Relaxed structures from a DFT study of CHCHCCO adsorbed on Ru(10-15)

They can include metastable forms and reference structures, such as a clean host or a free molecule. Learned potentials proposed many of the starting structures, and made any amorphous part.

A slab (C4H2ORu80), relaxed in rev-vdW-DF2 with the first 40 atoms held:
87
Lattice="12.5651 0 0 -1.1695 10.7792 0 0 0 22.5" pbc="T T F"
Ru 6.883 0.747 6
Ru 6.591 3.442 6
Ru 6.299 6.136 6
Ru 6.006 8.831 6
Ru 0.308 0.034 6.134
Ru 0.016 2.728 6.134
Ru -0.276 5.423 6.134
Ru -0.569 8.118 6.134
Ru 4.544 1.856 6.804
Ru 4.252 4.551 6.804
Ru 3.96 7.246 6.804
Ru 3.667 9.941 6.804
Ru 10.535 1.143 6.937
Ru 10.242 3.838 6.937
Ru 9.95 6.533 6.937
Ru 9.657 9.227 6.937
Ru 2.498 0.271 7.607
Ru 2.205 2.966 7.607
Ru 1.913 5.661 7.607
Ru 1.621 8.355 7.607
Ru 8.196 2.252 7.741
Ru 7.903 4.947 7.741
Ru 7.611 7.642 7.741
Ru 7.318 10.337 7.741
Ru 0.159 1.381 8.411
Ru -0.134 4.075 8.411
Ru -0.426 6.77 8.411
Ru -0.718 9.465 8.411
Ru 6.149 0.667 8.544
Ru 5.857 3.362 8.544
Ru 5.564 6.057 8.544
Ru 5.272 8.752 8.544
Ru 10.385 2.49 9.214
Ru 10.092 5.185 9.214
Ru 9.8 7.88 9.214
Ru 9.508 10.574 9.214
Ru 3.81 1.777 9.348
Ru 3.518 4.471 9.348
Ru 3.225 7.166 9.348
Ru 2.933 9.861 9.348
Ru 8.339 0.903 10.003
Ru 8.063 3.603 9.987
Ru 7.763 6.299 10.024
Ru 7.461 8.991 10.006
Ru 1.766 0.192 10.109
Ru 1.473 2.895 10.124
Ru 1.172 5.581 10.119
Ru 0.884 8.27 10.119
Ru 5.972 2.002 10.802
Ru 5.715 4.723 10.776
Ru 5.407 7.4 10.795
Ru 5.121 10.104 10.796
Ru 11.973 1.294 10.933
Ru 11.094 9.391 10.931
Ru 11.674 4.003 10.958
Ru 11.38 6.683 10.953
Ru 3.914 0.421 11.634
Ru 3.64 3.11 11.643
Ru 3.317 5.824 11.65
Ru 9.642 2.384 11.713
Ru 9.052 7.831 11.724
Ru 3.05 8.512 11.665
Ru 8.744 10.494 11.733
Ru 9.3 5.102 11.786
Ru 1.577 1.542 12.323
Ru 1.265 4.231 12.342
Ru 0.965 6.913 12.347
Ru 0.705 9.609 12.325
Ru 7.351 3.461 12.444
Ru 7.539 0.833 12.474
Ru 7.036 6.247 12.532
Ru 6.665 8.886 12.471
Ru 11.895 2.621 13.091
Ru 11.303 8.077 13.089
Ru 11.015 10.742 13.083
Ru 11.502 5.343 13.153
Ru 4.704 7.363 13.235
Ru 4.453 10.043 13.233
Ru 5.346 1.971 13.321
Ru 4.971 4.691 13.251
C 8.839 5.063 13.806
C 7.485 4.727 14.051
O 9.89 5.213 14.539
C 5.583 3.326 14.837
C 6.437 4.454 15.02
H 4.871 3.114 15.655
H 6.342 5.086 15.913

A slab (C4H2ORu80), relaxed in rev-vdW-DF2 with the first 40 atoms held:
87
Lattice="12.5651 0 0 -1.1695 10.7792 0 0 0 22.5" pbc="T T F"
Ru 6.883 0.747 6
Ru 6.591 3.442 6
Ru 6.299 6.136 6
Ru 6.006 8.831 6
Ru 0.308 0.034 6.134
Ru 0.016 2.728 6.134
Ru -0.276 5.423 6.134
Ru -0.569 8.118 6.134
Ru 4.544 1.856 6.804
Ru 4.252 4.551 6.804
Ru 3.96 7.246 6.804
Ru 3.667 9.941 6.804
Ru 10.535 1.143 6.937
Ru 10.242 3.838 6.937
Ru 9.95 6.533 6.937
Ru 9.657 9.227 6.937
Ru 2.498 0.271 7.607
Ru 2.205 2.966 7.607
Ru 1.913 5.661 7.607
Ru 1.621 8.355 7.607
Ru 8.196 2.252 7.741
Ru 7.903 4.947 7.741
Ru 7.611 7.642 7.741
Ru 7.318 10.337 7.741
Ru 0.159 1.381 8.411
Ru -0.134 4.075 8.411
Ru -0.426 6.77 8.411
Ru -0.718 9.465 8.411
Ru 6.149 0.667 8.544
Ru 5.857 3.362 8.544
Ru 5.564 6.057 8.544
Ru 5.272 8.752 8.544
Ru 10.385 2.49 9.214
Ru 10.092 5.185 9.214
Ru 9.8 7.88 9.214
Ru 9.508 10.574 9.214
Ru 3.81 1.777 9.348
Ru 3.518 4.471 9.348
Ru 3.225 7.166 9.348
Ru 2.933 9.861 9.348
Ru 8.345 0.905 10.008
Ru 8.062 3.622 10.019
Ru 7.753 6.285 9.993
Ru 7.481 9.005 10.015
Ru 1.772 0.192 10.113
Ru 1.476 2.893 10.116
Ru 1.179 5.579 10.106
Ru 0.894 8.283 10.112
Ru 5.666 4.666 10.744
Ru 6.009 2.009 10.803
Ru 5.403 7.404 10.799
Ru 5.125 10.113 10.793
Ru 11.972 1.305 10.933
Ru 11.408 6.695 10.938
Ru 11.103 9.377 10.95
Ru 11.678 4.005 10.953
Ru 3.946 0.434 11.647
Ru 3.321 5.796 11.621
Ru 3.051 8.508 11.642
Ru 9.628 2.418 11.738
Ru 3.644 3.108 11.651
Ru 8.763 10.515 11.737
Ru 9.069 7.808 11.76
Ru 9.345 5.137 11.891
Ru 1.577 1.535 12.324
Ru 1.285 4.227 12.335
Ru 1.043 6.926 12.304
Ru 0.71 9.623 12.335
Ru 7.57 0.846 12.467
Ru 7.245 3.515 12.468
Ru 6.909 6.176 12.452
Ru 6.69 8.941 12.544
Ru 11.896 2.644 13.082
Ru 11.66 5.358 13.13
Ru 11.404 8.06 13.123
Ru 11.027 10.756 13.079
Ru 5.328 1.956 13.237
Ru 5.011 4.649 13.212
Ru 4.404 10.055 13.231
Ru 4.73 7.358 13.271
C 9.271 6.558 13.524
C 8.01 7.15 13.791
O 10.371 6.614 14.32
C 7.419 8.18 14.601
C 5.998 8.361 14.561
H 8.045 8.787 15.269
H 5.61 9.071 15.32

A slab (C4H2ORu80), relaxed in rev-vdW-DF2 with the first 40 atoms held:
87
Lattice="12.5651 0 0 -1.1695 10.7792 0 0 0 22.5" pbc="T T F"
Ru 6.883 0.747 6
Ru 6.591 3.442 6
Ru 6.299 6.136 6
Ru 6.006 8.831 6
Ru 0.308 0.034 6.134
Ru 0.016 2.728 6.134
Ru -0.276 5.423 6.134
Ru -0.569 8.118 6.134
Ru 4.544 1.856 6.804
Ru 4.252 4.551 6.804
Ru 3.96 7.246 6.804
Ru 3.667 9.941 6.804
Ru 10.535 1.143 6.937
Ru 10.242 3.838 6.937
Ru 9.95 6.533 6.937
Ru 9.657 9.227 6.937
Ru 2.498 0.271 7.607
Ru 2.205 2.966 7.607
Ru 1.913 5.661 7.607
Ru 1.621 8.355 7.607
Ru 8.196 2.252 7.741
Ru 7.903 4.947 7.741
Ru 7.611 7.642 7.741
Ru 7.318 10.337 7.741
Ru 0.159 1.381 8.411
Ru -0.134 4.075 8.411
Ru -0.426 6.77 8.411
Ru -0.718 9.465 8.411
Ru 6.149 0.667 8.544
Ru 5.857 3.362 8.544
Ru 5.564 6.057 8.544
Ru 5.272 8.752 8.544
Ru 10.385 2.49 9.214
Ru 10.092 5.185 9.214
Ru 9.8 7.88 9.214
Ru 9.508 10.574 9.214
Ru 3.81 1.777 9.348
Ru 3.518 4.471 9.348
Ru 3.225 7.166 9.348
Ru 2.933 9.861 9.348
Ru 8.337 0.91 10.003
Ru 8.049 3.6 10.005
Ru 7.766 6.294 10.006
Ru 7.47 8.987 10.009
Ru 1.76 0.195 10.116
Ru 1.48 2.884 10.119
Ru 1.183 5.589 10.127
Ru 0.892 8.273 10.123
Ru 6.012 2.015 10.79
Ru 5.688 4.697 10.793
Ru 5.415 7.407 10.788
Ru 5.102 10.113 10.78
Ru 11.98 1.305 10.932
Ru 11.68 3.992 10.935
Ru 11.379 6.696 10.95
Ru 11.092 9.373 10.958
Ru 3.921 0.411 11.661
Ru 9.632 2.404 11.729
Ru 3.634 3.13 11.653
Ru 9.343 5.079 11.734
Ru 3.349 5.823 11.653
Ru 3.055 8.499 11.655
Ru 8.769 10.517 11.71
Ru 9.025 7.785 11.802
Ru 1.593 1.552 12.333
Ru 1.274 4.231 12.332
Ru 0.697 9.617 12.324
Ru 0.971 6.93 12.352
Ru 7.55 0.82 12.465
Ru 7.254 3.519 12.473
Ru 7.037 6.136 12.484
Ru 6.752 8.981 12.473
Ru 11.888 2.66 13.085
Ru 11.595 5.331 13.09
Ru 11.013 10.699 13.124
Ru 5.324 1.934 13.22
Ru 4.998 4.589 13.242
Ru 11.294 8.038 13.175
Ru 4.428 10.045 13.227
Ru 4.726 7.327 13.269
C 8.246 8.129 13.802
C 7.019 7.448 14.06
C 10.304 9.463 14.561
C 9.325 8.455 14.703
O 6.093 7.412 14.958
H 10.849 9.685 15.498
H 9.3 7.919 15.664

A slab (C4H2ORu80), relaxed in rev-vdW-DF2 with the first 40 atoms held:
87
Lattice="12.5651 0 0 -1.1695 10.7792 0 0 0 22.5" pbc="T T F"
Ru 6.883 0.747 6
Ru 6.591 3.442 6
Ru 6.299 6.136 6
Ru 6.006 8.831 6
Ru 0.308 0.034 6.134
Ru 0.016 2.728 6.134
Ru -0.276 5.423 6.134
Ru -0.569 8.118 6.134
Ru 4.544 1.856 6.804
Ru 4.252 4.551 6.804
Ru 3.96 7.246 6.804
Ru 3.667 9.941 6.804
Ru 10.535 1.143 6.937
Ru 10.242 3.838 6.937
Ru 9.95 6.533 6.937
Ru 9.657 9.227 6.937
Ru 2.498 0.271 7.607
Ru 2.205 2.966 7.607
Ru 1.913 5.661 7.607
Ru 1.621 8.355 7.607
Ru 8.196 2.252 7.741
Ru 7.903 4.947 7.741
Ru 7.611 7.642 7.741
Ru 7.318 10.337 7.741
Ru 0.159 1.381 8.411
Ru -0.134 4.075 8.411
Ru -0.426 6.77 8.411
Ru -0.718 9.465 8.411
Ru 6.149 0.667 8.544
Ru 5.857 3.362 8.544
Ru 5.564 6.057 8.544
Ru 5.272 8.752 8.544
Ru 10.385 2.49 9.214
Ru 10.092 5.185 9.214
Ru 9.8 7.88 9.214
Ru 9.508 10.574 9.214
Ru 3.81 1.777 9.348
Ru 3.518 4.471 9.348
Ru 3.225 7.166 9.348
Ru 2.933 9.861 9.348
Ru 8.344 0.896 10.009
Ru 8.05 3.61 10.014
Ru 7.747 6.292 10.008
Ru 7.472 9.002 10.017
Ru 1.769 0.191 10.112
Ru 1.48 2.892 10.119
Ru 1.175 5.577 10.106
Ru 0.892 8.28 10.114
Ru 6.012 2.014 10.802
Ru 5.673 4.688 10.767
Ru 5.418 7.398 10.801
Ru 5.121 10.112 10.794
Ru 11.973 1.304 10.931
Ru 11.679 4.006 10.949
Ru 11.396 6.692 10.944
Ru 11.106 9.381 10.948
Ru 3.935 0.434 11.646
Ru 3.316 5.789 11.619
Ru 3.043 8.505 11.636
Ru 9.62 2.406 11.734
Ru 3.645 3.116 11.653
Ru 9.35 5.081 11.735
Ru 8.764 10.51 11.74
Ru 9.077 7.809 11.751
Ru 1.579 1.534 12.323
Ru 1.263 4.229 12.336
Ru 1.019 6.919 12.311
Ru 0.706 9.618 12.336
Ru 7.571 0.845 12.466
Ru 7.246 3.53 12.466
Ru 6.973 6.17 12.531
Ru 6.683 8.945 12.571
Ru 11.885 2.636 13.083
Ru 11.597 5.366 13.127
Ru 11.397 8.061 13.126
Ru 11.024 10.767 13.081
Ru 5.321 1.95 13.231
Ru 5.012 4.65 13.225
Ru 4.386 10.051 13.237
Ru 4.687 7.354 13.251
C 9.163 7.009 13.61
C 7.839 7.371 13.925
O 10.187 6.62 14.34
C 5.766 8.508 14.559
C 7.188 8.368 14.703
H 5.313 9.243 15.269
H 7.768 9.017 15.372

A slab (C4H2ORu80), relaxed in rev-vdW-DF2 with the first 40 atoms held:
87
Lattice="12.5651 0 0 -1.1695 10.7792 0 0 0 22.5" pbc="T T F"
Ru 6.883 0.747 6
Ru 6.591 3.442 6
Ru 6.299 6.136 6
Ru 6.006 8.831 6
Ru 0.308 0.034 6.134
Ru 0.016 2.728 6.134
Ru -0.276 5.423 6.134
Ru -0.569 8.118 6.134
Ru 4.544 1.856 6.804
Ru 4.252 4.551 6.804
Ru 3.96 7.246 6.804
Ru 3.667 9.941 6.804
Ru 10.535 1.143 6.937
Ru 10.242 3.838 6.937
Ru 9.95 6.533 6.937
Ru 9.657 9.227 6.937
Ru 2.498 0.271 7.607
Ru 2.205 2.966 7.607
Ru 1.913 5.661 7.607
Ru 1.621 8.355 7.607
Ru 8.196 2.252 7.741
Ru 7.903 4.947 7.741
Ru 7.611 7.642 7.741
Ru 7.318 10.337 7.741
Ru 0.159 1.381 8.411
Ru -0.134 4.075 8.411
Ru -0.426 6.77 8.411
Ru -0.718 9.465 8.411
Ru 6.149 0.667 8.544
Ru 5.857 3.362 8.544
Ru 5.564 6.057 8.544
Ru 5.272 8.752 8.544
Ru 10.385 2.49 9.214
Ru 10.092 5.185 9.214
Ru 9.8 7.88 9.214
Ru 9.508 10.574 9.214
Ru 3.81 1.777 9.348
Ru 3.518 4.471 9.348
Ru 3.225 7.166 9.348
Ru 2.933 9.861 9.348
Ru 8.348 0.902 9.999
Ru 8.054 3.599 10.014
Ru 7.765 6.295 10.004
Ru 7.474 8.992 10.007
Ru 1.758 0.181 10.083
Ru 1.47 2.881 10.104
Ru 1.179 5.6 10.104
Ru 0.892 8.278 10.114
Ru 5.995 2.016 10.805
Ru 5.693 4.704 10.818
Ru 5.422 7.402 10.792
Ru 5.128 10.101 10.793
Ru 11.982 1.293 10.932
Ru 11.661 4.003 10.919
Ru 11.383 6.694 10.926
Ru 11.095 9.387 10.931
Ru 3.333 5.834 11.628
Ru 3.046 8.507 11.649
Ru 3.929 0.431 11.662
Ru 3.648 3.126 11.708
Ru 9.329 5.103 11.741
Ru 9.045 7.801 11.739
Ru 8.758 10.491 11.744
Ru 9.609 2.404 11.763
Ru 1.272 4.3 12.333
Ru 0.984 6.927 12.321
Ru 0.695 9.631 12.321
Ru 1.613 1.508 12.381
Ru 7.571 0.819 12.475
Ru 7.306 3.522 12.46
Ru 6.976 6.209 12.469
Ru 6.678 8.9 12.464
Ru 11.769 2.647 13.098
Ru 11.569 5.396 13.074
Ru 11.31 8.048 13.074
Ru 10.991 10.684 13.086
Ru 4.745 7.319 13.222
Ru 4.446 10.003 13.228
Ru 5.368 1.794 13.303
Ru 5.04 4.7 13.313
C 2.537 3.263 13.681
C 1.257 2.714 14.015
C 4.83 3.128 14.719
C 3.526 3.695 14.671
O 0.408 2.661 14.959
H 3.128 4.247 15.535
H 5.437 3.235 15.63
